Relaxed structures from a DFT study of an adatom of K on free-standing monolayer 2H-MoS2

They can include metastable forms and reference structures, such as a clean host or a free molecule. Learned potentials proposed many of the starting structures, and made any amorphous part.

A slab (KMo36S72, net moment 1 μB), relaxed in HSE06:
109
Lattice="18.902 0 0 -9.451 16.3696 0 0 0 19" pbc="T T F"
S 0.004 1.822 6.697
S 3.156 1.819 6.689
S 6.303 1.82 6.686
S 9.449 1.819 6.687
S 12.597 1.819 6.689
S 15.749 1.823 6.698
S -1.575 4.549 6.691
S 4.727 4.549 6.686
S 7.877 4.547 6.685
S 11.025 4.549 6.687
S 1.58 4.551 6.69
S 14.171 4.55 6.69
S -3.15 7.277 6.688
S 0 7.276 6.688
S 3.152 7.275 6.686
S 6.302 7.276 6.685
S 9.45 7.275 6.685
S 12.6 7.276 6.686
S -4.726 10.003 6.686
S -1.575 10.003 6.686
S 1.576 10.004 6.686
S 4.724 10.002 6.686
S 7.876 10 6.687
S 11.027 10.002 6.686
S -6.3 12.729 6.688
S -3.149 12.732 6.686
S 0 12.732 6.686
S 3.151 12.73 6.688
S 6.301 12.727 6.689
S 9.451 12.726 6.689
S -7.872 15.459 6.692
S -4.725 15.46 6.687
S -1.575 15.459 6.686
S 1.575 15.461 6.688
S 4.722 15.459 6.693
S 7.877 15.453 6.699
Mo 3.156 0 8.236
Mo 6.303 0 8.232
Mo 9.45 -0.001 8.232
Mo 12.597 0.001 8.236
Mo -1.574 2.736 8.238
Mo 1.588 2.734 8.237
Mo 4.73 2.731 8.234
Mo 7.876 2.729 8.232
Mo 11.022 2.73 8.234
Mo 14.163 2.734 8.237
Mo -3.152 5.46 8.236
Mo 0.001 5.46 8.236
Mo 3.155 5.46 8.234
Mo 6.303 5.457 8.232
Mo 9.45 5.457 8.232
Mo 12.597 5.461 8.234
Mo -4.727 8.186 8.232
Mo -1.575 8.187 8.233
Mo 1.577 8.186 8.232
Mo 4.727 8.184 8.232
Mo 7.876 8.182 8.232
Mo 11.025 8.184 8.232
Mo -6.3 10.911 8.232
Mo -3.15 10.913 8.231
Mo 0 10.913 8.232
Mo 3.15 10.911 8.233
Mo 6.299 10.908 8.234
Mo 9.453 10.908 8.234
Mo -4.723 13.641 8.233
Mo -1.575 13.641 8.232
Mo 1.574 13.641 8.233
Mo 4.726 13.636 8.236
Mo 7.876 13.625 8.237
Mo 11.027 13.636 8.236
Mo -9.443 16.367 8.237
Mo 6.294 16.367 8.237
S 0.013 1.827 9.774
S 3.163 1.819 9.78
S 6.305 1.82 9.778
S 9.447 1.819 9.778
S 12.59 1.819 9.781
S 15.74 1.828 9.774
S 7.876 4.547 9.778
S -1.575 4.555 9.782
S 1.583 4.556 9.779
S 4.73 4.55 9.779
S 11.022 4.551 9.779
S 14.168 4.556 9.78
S -3.151 7.281 9.778
S 0 7.28 9.779
S 3.153 7.277 9.778
S 6.302 7.275 9.778
S 9.449 7.275 9.778
S 12.599 7.278 9.779
S -4.725 10.004 9.778
S -1.575 10.004 9.778
S 1.575 10.004 9.778
S 4.723 10 9.778
S 7.876 9.997 9.779
S 11.029 10.001 9.779
S -6.297 12.727 9.778
S -3.148 12.732 9.777
S -0.002 12.731 9.777
S 3.148 12.727 9.779
S 6.298 12.721 9.781
S 9.454 12.721 9.781
S 7.877 15.443 9.773
S -7.867 15.456 9.781
S -4.721 15.459 9.779
S -1.575 15.458 9.778
S 1.571 15.46 9.779
S 4.717 15.456 9.781
K 17.326 0.905 12.315

A slab (KMo36S72, charge -1, net moment 2 μB), relaxed in r2SCAN+rVV10:
109
Lattice="19.0338 0 0 -9.5169 16.4837 0 0 0 19" pbc="T T F"
S 0.001 1.836 6.758
S 3.183 1.837 6.751
S 6.35 1.834 6.755
S 9.518 1.833 6.755
S 12.686 1.835 6.755
S 15.853 1.837 6.752
S -1.59 4.585 6.751
S 1.59 4.585 6.751
S 4.764 4.581 6.755
S 7.933 4.58 6.755
S 11.102 4.58 6.756
S 14.271 4.581 6.755
S -3.174 7.328 6.752
S 0 7.329 6.751
S 3.174 7.328 6.752
S 6.346 7.325 6.755
S 9.517 7.323 6.756
S 12.687 7.325 6.755
S -4.758 10.071 6.752
S -1.586 10.074 6.751
S 1.586 10.074 6.75
S 4.757 10.071 6.752
S 7.931 10.067 6.755
S 11.102 10.068 6.755
S -6.341 12.814 6.751
S -3.17 12.819 6.751
S 0 12.82 6.751
S 3.17 12.819 6.751
S 6.341 12.814 6.751
S 9.517 12.809 6.752
S -7.926 15.566 6.759
S -4.75 15.568 6.751
S -1.583 15.568 6.752
S 1.584 15.569 6.752
S 4.752 15.568 6.751
S 7.927 15.565 6.759
Mo 0.001 0 8.304
Mo 3.188 0.007 8.301
Mo 6.351 0.001 8.305
Mo 9.518 0.001 8.305
Mo 12.684 0.001 8.305
Mo 15.847 0.007 8.301
Mo 7.934 2.749 8.308
Mo 11.101 2.749 8.308
Mo 1.6 2.757 8.301
Mo 4.765 2.751 8.308
Mo 14.27 2.751 8.308
Mo 17.435 2.757 8.301
Mo -3.176 5.499 8.305
Mo 0 5.499 8.302
Mo 3.176 5.499 8.304
Mo 6.348 5.496 8.308
Mo 9.517 5.494 8.309
Mo 12.687 5.496 8.308
Mo -4.759 8.242 8.305
Mo -1.586 8.244 8.303
Mo 1.586 8.244 8.303
Mo 4.759 8.241 8.305
Mo 7.931 8.238 8.308
Mo 11.103 8.238 8.308
Mo -6.343 10.984 8.305
Mo -3.171 10.988 8.303
Mo 0 10.989 8.303
Mo 3.171 10.988 8.303
Mo 6.343 10.984 8.305
Mo 9.517 10.982 8.308
Mo -4.754 13.734 8.303
Mo -1.584 13.736 8.303
Mo 1.585 13.736 8.303
Mo 4.755 13.734 8.302
Mo 7.929 13.72 8.301
Mo 11.105 13.72 8.301
S 0.001 1.856 9.839
S -7.91 15.556 9.839
S 7.911 15.556 9.839
S 3.18 1.835 9.857
S 6.351 1.832 9.858
S 9.518 1.831 9.859
S 12.685 1.832 9.858
S 15.856 1.835 9.857
S -1.589 4.587 9.853
S 1.59 4.587 9.853
S 4.762 4.583 9.858
S 7.932 4.579 9.861
S 11.102 4.579 9.861
S 14.273 4.583 9.858
S -3.172 7.329 9.856
S 0 7.329 9.854
S 3.172 7.329 9.856
S 6.344 7.326 9.859
S 9.517 7.324 9.861
S 12.69 7.326 9.859
S -4.756 10.072 9.856
S -1.585 10.074 9.855
S 1.585 10.074 9.855
S 4.756 10.072 9.856
S 7.928 10.068 9.858
S 11.105 10.068 9.858
S -6.339 12.814 9.853
S -3.17 12.819 9.854
S 0 12.82 9.855
S 3.17 12.819 9.854
S 6.339 12.813 9.853
S 9.517 12.813 9.857
S -4.749 15.567 9.853
S -1.583 15.567 9.856
S 1.584 15.567 9.856
S 4.751 15.567 9.853
K 0 0.001 12.249

A slab (KMo36S72, charge -2, net moment 1 μB), relaxed in r2SCAN+rVV10:
109
Lattice="19.0338 0 0 -9.5169 16.4837 0 0 0 19" pbc="T T F"
S 0.001 1.835 6.742
S 3.181 1.835 6.733
S 6.349 1.833 6.736
S 9.517 1.833 6.734
S 12.686 1.834 6.736
S 15.854 1.835 6.732
S -1.589 4.583 6.732
S 1.59 4.583 6.732
S 4.763 4.58 6.735
S 7.932 4.579 6.734
S 11.102 4.579 6.734
S 14.271 4.58 6.735
S -3.173 7.327 6.732
S 0 7.329 6.731
S 3.173 7.327 6.732
S 6.346 7.324 6.734
S 9.517 7.324 6.734
S 12.687 7.324 6.734
S -4.758 10.071 6.732
S -1.586 10.073 6.73
S 1.586 10.073 6.73
S 4.758 10.072 6.732
S 7.931 10.068 6.735
S 11.103 10.068 6.735
S -6.342 12.815 6.733
S -3.17 12.819 6.732
S 0 12.821 6.731
S 3.17 12.819 6.732
S 6.343 12.815 6.733
S 9.517 12.811 6.732
S -7.927 15.566 6.742
S -4.752 15.568 6.733
S -1.584 15.568 6.732
S 1.585 15.568 6.732
S 4.754 15.569 6.733
S 7.928 15.566 6.743
Mo 0.001 0 8.288
Mo 3.187 0.009 8.283
Mo 6.35 0 8.284
Mo 9.518 0.001 8.284
Mo 12.685 0 8.284
Mo 15.849 0.01 8.283
Mo 4.762 2.749 8.288
Mo 7.935 2.749 8.286
Mo 11.1 2.749 8.286
Mo 14.273 2.749 8.288
Mo 1.602 2.754 8.282
Mo 17.433 2.754 8.282
Mo -3.175 5.499 8.284
Mo 0 5.499 8.282
Mo 3.175 5.499 8.283
Mo 6.349 5.496 8.286
Mo 9.517 5.494 8.286
Mo 12.686 5.496 8.286
Mo -1.586 8.243 8.282
Mo 1.586 8.243 8.282
Mo 4.76 8.241 8.283
Mo 7.931 8.237 8.285
Mo 11.103 8.237 8.286
Mo 14.274 8.24 8.283
Mo -6.342 10.984 8.284
Mo -3.171 10.988 8.282
Mo 0 10.989 8.281
Mo 3.171 10.988 8.282
Mo 6.342 10.984 8.284
Mo 9.517 10.985 8.287
Mo -4.754 13.734 8.283
Mo -1.585 13.735 8.282
Mo 1.585 13.735 8.282
Mo 4.755 13.734 8.283
Mo 7.933 13.719 8.283
Mo 11.102 13.719 8.283
S 3.18 1.835 9.838
S 6.351 1.832 9.836
S 9.517 1.831 9.836
S 12.684 1.831 9.835
S 15.856 1.836 9.838
S 0.001 1.855 9.823
S -1.589 4.586 9.832
S 1.59 4.586 9.832
S 4.762 4.584 9.835
S 7.932 4.579 9.838
S 11.102 4.579 9.837
S 14.272 4.584 9.836
S -3.172 7.329 9.833
S 0 7.329 9.832
S 3.172 7.328 9.833
S 6.345 7.325 9.835
S 9.517 7.324 9.837
S 12.689 7.326 9.836
S -4.756 10.071 9.834
S -1.586 10.073 9.833
S 1.586 10.073 9.832
S 4.756 10.072 9.834
S 7.928 10.067 9.836
S 11.106 10.068 9.835
S -6.34 12.813 9.832
S -3.169 12.818 9.832
S 0 12.82 9.833
S 3.169 12.818 9.832
S 6.34 12.814 9.832
S 9.517 12.811 9.838
S -7.911 15.556 9.823
S -4.75 15.567 9.833
S -1.583 15.566 9.834
S 1.585 15.566 9.834
S 4.751 15.567 9.832
S 7.912 15.556 9.823
K 0.001 0.003 12.27

A slab (KMo36S72, charge +1), relaxed in HSE06:
109
Lattice="18.902 0 0 -9.451 16.3696 0 0 0 19" pbc="T T F"
S 0.001 1.819 6.624
S 3.153 1.82 6.617
S 6.301 1.82 6.611
S 9.452 1.82 6.608
S 12.602 1.821 6.611
S 15.75 1.82 6.617
S -1.577 4.546 6.613
S 1.577 4.546 6.613
S 4.728 4.546 6.61
S 7.877 4.547 6.608
S 11.026 4.547 6.608
S 14.175 4.546 6.611
S -3.152 7.275 6.608
S 0 7.274 6.608
S 3.152 7.274 6.607
S 6.302 7.274 6.607
S 9.451 7.275 6.608
S 12.6 7.275 6.608
S -4.727 10.003 6.608
S -1.576 10.004 6.606
S 1.576 10.004 6.606
S 4.727 10.003 6.608
S 7.877 10.002 6.611
S 11.024 10.003 6.611
S -6.303 12.731 6.614
S -3.152 12.733 6.609
S 0 12.733 6.607
S 3.152 12.733 6.608
S 6.303 12.731 6.613
S 9.451 12.729 6.617
S -7.875 15.46 6.625
S -4.726 15.462 6.614
S -1.575 15.462 6.608
S 1.576 15.462 6.608
S 4.727 15.463 6.613
S 7.876 15.46 6.625
Mo 0 0 8.17
Mo 3.157 0.003 8.167
Mo 6.303 0.001 8.159
Mo 9.451 0.001 8.156
Mo 12.6 0.001 8.159
Mo 15.746 0.004 8.167
Mo 1.582 2.732 8.167
Mo 4.73 2.73 8.163
Mo 7.878 2.729 8.158
Mo 11.025 2.73 8.158
Mo 14.173 2.731 8.163
Mo 17.321 2.732 8.167
Mo -3.153 5.458 8.159
Mo 0 5.457 8.159
Mo 3.153 5.458 8.159
Mo 6.303 5.457 8.157
Mo 9.451 5.456 8.156
Mo 12.6 5.457 8.157
Mo -4.727 8.184 8.156
Mo -1.576 8.185 8.155
Mo 1.576 8.185 8.155
Mo 4.727 8.184 8.156
Mo 7.876 8.183 8.157
Mo 11.026 8.183 8.158
Mo -6.301 10.91 8.159
Mo -3.151 10.913 8.156
Mo 0 10.913 8.154
Mo 3.151 10.913 8.155
Mo 6.3 10.91 8.159
Mo 9.451 10.908 8.163
Mo -4.725 13.641 8.16
Mo -1.575 13.642 8.156
Mo 1.575 13.642 8.156
Mo 4.725 13.641 8.16
Mo 7.876 13.634 8.167
Mo 11.026 13.634 8.167
S 0.001 1.831 9.712
S 3.159 1.824 9.713
S 6.307 1.82 9.708
S 9.452 1.819 9.705
S 12.596 1.82 9.708
S 15.744 1.824 9.713
S 7.878 4.548 9.705
S 11.025 4.548 9.705
S -1.578 4.556 9.708
S 1.579 4.556 9.708
S 4.73 4.552 9.707
S 14.172 4.552 9.708
S -3.151 7.279 9.705
S 0 7.279 9.704
S 3.151 7.278 9.704
S 6.301 7.275 9.705
S 9.451 7.273 9.705
S 12.601 7.275 9.705
S -4.724 10.001 9.705
S -1.575 10.004 9.703
S 1.575 10.004 9.702
S 4.723 10.001 9.704
S 7.874 9.997 9.708
S 11.028 9.997 9.708
S -6.295 12.724 9.709
S -3.147 12.73 9.705
S 0 12.731 9.703
S 3.148 12.73 9.704
S 6.295 12.724 9.709
S 9.451 12.722 9.713
S -7.865 15.454 9.712
S -4.716 15.459 9.709
S -1.572 15.46 9.705
S 1.573 15.46 9.705
S 4.717 15.459 9.709
S 7.866 15.454 9.712
K 0.001 0.001 12.394

A slab (KMo36S72, net moment 1 μB), relaxed in HSE06:
109
Lattice="18.902 0 0 -9.451 16.3696 0 0 0 19" pbc="T T F"
S 0.001 1.824 6.71
S 3.157 1.821 6.7
S 6.305 1.82 6.699
S 9.452 1.821 6.696
S 12.599 1.82 6.699
S 15.747 1.822 6.7
S -1.579 4.549 6.698
S 1.58 4.549 6.698
S 4.729 4.549 6.699
S 7.877 4.547 6.696
S 11.026 4.547 6.696
S 14.174 4.55 6.699
S -3.151 7.277 6.694
S 0 7.276 6.695
S 3.15 7.276 6.694
S 6.302 7.274 6.696
S 9.451 7.274 6.696
S 12.599 7.274 6.696
S -4.725 10.003 6.694
S -1.576 10.004 6.693
S 1.576 10.004 6.693
S 4.724 10.003 6.694
S 7.874 9.999 6.699
S 11.026 9.999 6.699
S -6.302 12.727 6.698
S -3.15 12.732 6.696
S 0 12.733 6.693
S 3.15 12.732 6.695
S 6.301 12.727 6.698
S 9.45 12.725 6.7
S -7.871 15.458 6.71
S -4.722 15.463 6.698
S -1.573 15.46 6.695
S 1.575 15.46 6.695
S 4.723 15.463 6.698
S 7.873 15.458 6.71
Mo 0.001 0 8.25
Mo 3.164 0.007 8.247
Mo 6.307 -0.001 8.243
Mo 9.452 0 8.241
Mo 12.597 -0.001 8.243
Mo 15.741 0.007 8.247
Mo 1.589 2.735 8.246
Mo 4.731 2.731 8.247
Mo 7.879 2.73 8.243
Mo 11.025 2.73 8.243
Mo 14.173 2.731 8.247
Mo 17.315 2.736 8.246
Mo -3.152 5.462 8.243
Mo 0 5.458 8.242
Mo 3.153 5.461 8.243
Mo 6.304 5.457 8.243
Mo 9.451 5.456 8.243
Mo 12.599 5.458 8.243
Mo -4.726 8.185 8.241
Mo -1.576 8.187 8.24
Mo 1.576 8.186 8.239
Mo 4.725 8.184 8.241
Mo 7.876 8.181 8.243
Mo 11.025 8.181 8.243
Mo -6.298 10.908 8.243
Mo -3.15 10.912 8.24
Mo 0 10.913 8.239
Mo 3.149 10.912 8.24
Mo 6.297 10.908 8.243
Mo 9.45 10.906 8.247
Mo -4.725 13.641 8.243
Mo -1.573 13.641 8.24
Mo 1.574 13.642 8.24
Mo 4.725 13.641 8.243
Mo 7.876 13.626 8.246
Mo 11.026 13.627 8.247
S 0.001 1.839 9.782
S 3.16 1.823 9.793
S 6.309 1.819 9.789
S 9.452 1.819 9.788
S 12.595 1.818 9.789
S 15.745 1.824 9.793
S 7.877 4.547 9.789
S 11.026 4.548 9.789
S -1.58 4.556 9.788
S 1.581 4.556 9.788
S 4.729 4.554 9.789
S 14.173 4.554 9.789
S -3.15 7.28 9.787
S 0 7.28 9.785
S 3.149 7.279 9.787
S 6.301 7.275 9.788
S 9.451 7.274 9.789
S 12.601 7.275 9.788
S -4.722 10.002 9.787
S -1.575 10.004 9.785
S 1.575 10.004 9.785
S 4.721 10.002 9.787
S 7.871 9.996 9.789
S 11.03 9.997 9.789
S -6.296 12.723 9.789
S -3.147 12.73 9.785
S 0 12.732 9.785
S 3.147 12.73 9.785
S 6.296 12.723 9.788
S 9.45 12.721 9.793
S 7.86 15.45 9.782
S -7.858 15.45 9.782
S -4.715 15.46 9.789
S -1.571 15.458 9.787
S 1.573 15.458 9.787
S 4.717 15.46 9.788
K 0.001 0.004 12.307

A slab (KMo36S72, charge +1), relaxed in rev-vdW-DF2:
109
Lattice="19.0201 0 0 -9.5101 16.4719 0 0 0 19" pbc="T T F"
S 0 1.83 6.625
S 3.173 1.831 6.617
S 6.341 1.832 6.611
S 9.51 1.832 6.607
S 12.68 1.832 6.611
S 15.848 1.832 6.617
S -1.587 4.574 6.613
S 1.587 4.574 6.613
S 4.757 4.574 6.61
S 7.926 4.575 6.607
S 11.095 4.576 6.607
S 14.263 4.575 6.61
S -3.172 7.32 6.607
S 0 7.319 6.607
S 3.172 7.32 6.607
S 6.342 7.32 6.606
S 9.51 7.32 6.607
S 12.678 7.32 6.607
S -4.757 10.066 6.608
S -1.586 10.066 6.606
S 1.586 10.066 6.605
S 4.757 10.066 6.607
S 7.927 10.065 6.61
S 11.093 10.065 6.611
S -6.343 12.811 6.614
S -3.172 12.813 6.609
S 0 12.813 6.606
S 3.172 12.813 6.608
S 6.343 12.811 6.613
S 9.51 12.809 6.618
S -7.925 15.556 6.626
S -4.756 15.559 6.615
S -1.585 15.559 6.608
S 1.586 15.559 6.607
S 4.756 15.56 6.613
S 7.926 15.557 6.626
Mo 0 0 8.193
Mo 3.177 0.004 8.188
Mo 6.343 0.002 8.18
Mo 9.51 0.001 8.176
Mo 12.678 0.002 8.179
Mo 15.844 0.004 8.187
Mo 1.593 2.749 8.187
Mo 4.76 2.748 8.184
Mo 7.927 2.747 8.177
Mo 11.094 2.747 8.177
Mo 14.261 2.748 8.183
Mo 17.429 2.75 8.187
Mo -3.173 5.492 8.179
Mo 0 5.491 8.179
Mo 3.173 5.492 8.178
Mo 6.342 5.491 8.177
Mo 9.51 5.49 8.176
Mo 12.678 5.491 8.177
Mo -1.586 8.236 8.175
Mo 1.586 8.236 8.174
Mo 4.757 8.235 8.175
Mo 7.926 8.233 8.177
Mo 11.094 8.234 8.177
Mo 14.263 8.235 8.176
Mo -3.171 10.981 8.175
Mo 0 10.981 8.174
Mo 3.171 10.981 8.174
Mo 6.34 10.978 8.179
Mo 9.51 10.976 8.184
Mo 12.679 10.978 8.18
Mo -4.755 13.726 8.181
Mo -1.585 13.727 8.176
Mo 1.585 13.728 8.175
Mo 4.755 13.727 8.18
Mo 7.925 13.719 8.187
Mo 11.095 13.719 8.188
S 6.347 1.832 9.748
S 9.511 1.831 9.745
S 12.674 1.832 9.748
S -1.589 4.585 9.749
S 1.589 4.585 9.749
S 4.76 4.581 9.748
S 7.927 4.576 9.745
S 11.093 4.577 9.745
S 14.26 4.581 9.748
S -3.171 7.324 9.744
S 0 7.324 9.743
S 3.171 7.324 9.744
S 6.34 7.32 9.744
S 9.51 7.318 9.745
S 12.679 7.32 9.745
S -4.753 10.063 9.745
S -1.585 10.066 9.742
S 1.585 10.066 9.742
S 4.753 10.064 9.744
S 7.923 10.059 9.748
S 11.096 10.059 9.748
S -3.167 12.81 9.745
S 0.001 12.811 9.742
S 3.168 12.81 9.744
S 6.334 12.804 9.749
S -1.581 15.556 9.745
S 1.582 15.556 9.745
S 4.746 15.556 9.749
S 0.001 1.845 9.751
S 3.179 1.836 9.755
S 15.842 1.836 9.754
S -6.335 12.803 9.75
S 9.51 12.801 9.755
S -7.913 15.55 9.752
S -4.745 15.556 9.75
S 7.913 15.55 9.752
K 0.001 -0.001 12.395

A slab (KMo81S162, charge +1), relaxed in r2SCAN+rVV10:
244
Lattice="28.5506 0 0 -14.2753 24.7256 0 0 0 19" pbc="T T F"
S 9.518 1.834 6.644
S 12.69 1.833 6.641
S 15.861 1.833 6.641
S 19.033 1.833 6.645
S 7.933 4.58 6.645
S 11.104 4.58 6.642
S 14.275 4.58 6.641
S 17.447 4.58 6.642
S 20.618 4.58 6.645
S -3.175 7.325 6.646
S 0 7.324 6.647
S 3.174 7.325 6.646
S 6.347 7.326 6.644
S 9.518 7.326 6.642
S 12.69 7.326 6.641
S 15.861 7.326 6.641
S 19.032 7.326 6.642
S 22.203 7.326 6.644
S -4.76 10.073 6.642
S -1.587 10.071 6.642
S 1.587 10.071 6.642
S 4.76 10.073 6.642
S 7.932 10.073 6.641
S 11.104 10.073 6.641
S 14.275 10.073 6.641
S 17.447 10.073 6.641
S 20.618 10.073 6.641
S -6.346 12.82 6.641
S -3.173 12.82 6.64
S 0 12.819 6.64
S 3.173 12.82 6.64
S 6.346 12.82 6.641
S 9.518 12.82 6.641
S 12.69 12.819 6.642
S 15.861 12.819 6.642
S 19.033 12.82 6.641
S -7.932 15.567 6.642
S -4.76 15.568 6.64
S -1.587 15.568 6.64
S 1.587 15.568 6.64
S 4.76 15.568 6.64
S 7.932 15.567 6.642
S 11.104 15.566 6.645
S 14.275 15.565 6.645
S 17.447 15.566 6.645
S -9.519 18.314 6.647
S -6.347 18.316 6.643
S -3.173 18.316 6.64
S 0 18.316 6.64
S 3.173 18.316 6.64
S 6.347 18.316 6.643
S 9.519 18.314 6.646
S -7.933 21.064 6.648
S -4.76 21.064 6.642
S -1.587 21.064 6.64
S 1.587 21.064 6.64
S 4.76 21.064 6.643
S 7.933 21.064 6.647
S -6.345 23.812 6.647
S -3.172 23.812 6.642
S 0 23.811 6.641
S 3.172 23.812 6.642
S 6.345 23.812 6.646
S 0 1.832 6.666
S 3.177 1.833 6.658
S 6.346 1.834 6.651
S 22.205 1.834 6.651
S 25.375 1.834 6.657
S -1.589 4.578 6.653
S 1.589 4.578 6.653
S 4.762 4.578 6.65
S 23.789 4.579 6.651
S 12.691 18.312 6.651
S 15.86 18.312 6.651
S -11.105 21.061 6.654
S 11.105 21.061 6.653
S 14.276 21.058 6.658
S -12.689 23.809 6.667
S -9.516 23.812 6.655
S 9.517 23.813 6.653
S 12.69 23.81 6.666
Mo 0 0 8.22
Mo 3.18 0.004 8.215
Mo 6.349 0.002 8.207
Mo 9.519 0.002 8.2
Mo 12.69 0.001 8.197
Mo 15.861 0.001 8.197
Mo 19.032 0.001 8.2
Mo 22.203 0.002 8.206
Mo 25.371 0.005 8.214
Mo 7.935 2.75 8.203
Mo 11.105 2.749 8.198
Mo 14.275 2.749 8.197
Mo 17.446 2.749 8.198
Mo 20.616 2.75 8.203
Mo 1.595 2.752 8.214
Mo 4.764 2.75 8.211
Mo 23.787 2.751 8.211
Mo 26.957 2.753 8.214
Mo -3.176 5.497 8.206
Mo 0 5.495 8.206
Mo 3.177 5.497 8.206
Mo 6.349 5.496 8.203
Mo 9.52 5.496 8.199
Mo 12.69 5.496 8.197
Mo 15.861 5.496 8.197
Mo 19.031 5.496 8.199
Mo 22.202 5.497 8.203
Mo -4.761 8.243 8.2
Mo -1.587 8.242 8.201
Mo 1.587 8.242 8.2
Mo 4.761 8.242 8.199
Mo 7.933 8.243 8.198
Mo 11.104 8.242 8.197
Mo 14.275 8.242 8.197
Mo 17.446 8.242 8.197
Mo 20.617 8.243 8.198
Mo -6.346 10.989 8.197
Mo -3.173 10.989 8.197
Mo 0 10.988 8.197
Mo 3.173 10.989 8.197
Mo 6.346 10.989 8.197
Mo 9.518 10.988 8.197
Mo 12.69 10.988 8.197
Mo 15.861 10.988 8.197
Mo 19.033 10.988 8.197
Mo -7.932 13.735 8.197
Mo -4.759 13.736 8.196
Mo -1.586 13.736 8.196
Mo 1.586 13.736 8.196
Mo 4.759 13.736 8.196
Mo 7.932 13.735 8.197
Mo 11.104 13.734 8.198
Mo 14.275 13.733 8.199
Mo 17.447 13.734 8.198
Mo -9.517 16.481 8.2
Mo -6.346 16.483 8.197
Mo -3.173 16.484 8.196
Mo 0 16.484 8.195
Mo 3.173 16.484 8.196
Mo 6.346 16.483 8.197
Mo 9.517 16.481 8.2
Mo 12.689 16.479 8.203
Mo 15.861 16.479 8.203
Mo -7.932 19.23 8.201
Mo -4.759 19.231 8.197
Mo -1.586 19.232 8.196
Mo 1.586 19.232 8.196
Mo 4.759 19.231 8.197
Mo 7.931 19.23 8.201
Mo 11.103 19.227 8.206
Mo 14.275 19.224 8.211
Mo 17.447 19.226 8.207
Mo -9.517 21.978 8.208
Mo -6.344 21.979 8.202
Mo -3.172 21.979 8.197
Mo 0 21.979 8.196
Mo 3.172 21.979 8.197
Mo 6.344 21.98 8.201
Mo 9.517 21.978 8.207
Mo 12.689 21.969 8.214
Mo 15.862 21.969 8.215
S 0.001 1.848 9.766
S 3.182 1.838 9.77
S 6.355 1.834 9.763
S 9.523 1.833 9.756
S 12.691 1.833 9.753
S 15.86 1.833 9.753
S 19.028 1.833 9.756
S 22.197 1.834 9.762
S 25.369 1.838 9.769
S -1.591 4.589 9.764
S 1.591 4.589 9.763
S 4.766 4.586 9.762
S 7.937 4.582 9.758
S 11.106 4.58 9.754
S 14.275 4.58 9.753
S 17.445 4.58 9.754
S 20.614 4.582 9.758
S 23.785 4.586 9.762
S -3.176 7.332 9.758
S 0 7.331 9.757
S 3.176 7.332 9.757
S 6.349 7.33 9.756
S 9.52 7.328 9.754
S 12.69 7.327 9.753
S 15.86 7.327 9.753
S 19.031 7.328 9.754
S 22.202 7.33 9.756
S -4.76 10.076 9.754
S -1.587 10.075 9.754
S 1.587 10.075 9.754
S 4.76 10.076 9.754
S 7.932 10.074 9.753
S 11.104 10.073 9.753
S 14.275 10.072 9.753
S 17.447 10.073 9.753
S 20.618 10.074 9.753
S -6.345 12.82 9.752
S -3.173 12.821 9.752
S 0 12.821 9.752
S 3.173 12.821 9.752
S 6.345 12.82 9.752
S 9.517 12.819 9.753
S 12.689 12.817 9.754
S 15.862 12.817 9.754
S 19.034 12.819 9.753
S -7.93 15.565 9.754
S -4.758 15.567 9.752
S -1.586 15.568 9.751
S 1.586 15.568 9.751
S 4.758 15.567 9.752
S 7.93 15.565 9.754
S 11.101 15.563 9.756
S 14.275 15.561 9.758
S 17.449 15.563 9.756
S -9.514 18.309 9.758
S -6.343 18.314 9.754
S -3.172 18.315 9.752
S 0 18.315 9.751
S 3.172 18.315 9.752
S 6.343 18.314 9.754
S 9.514 18.31 9.757
S 12.686 18.305 9.762
S 15.863 18.305 9.763
S -11.097 21.053 9.765
S -7.927 21.06 9.759
S -4.756 21.062 9.754
S -1.585 21.063 9.752
S 1.585 21.063 9.752
S 4.756 21.062 9.754
S 7.927 21.06 9.758
S 11.097 21.053 9.764
S 14.275 21.051 9.77
S -12.676 23.802 9.767
S -9.506 23.809 9.765
S -6.338 23.81 9.758
S -3.169 23.81 9.754
S 0 23.81 9.752
S 3.169 23.81 9.754
S 6.339 23.81 9.758
S 9.507 23.809 9.764
S 12.675 23.802 9.766
K 0.001 0 12.36
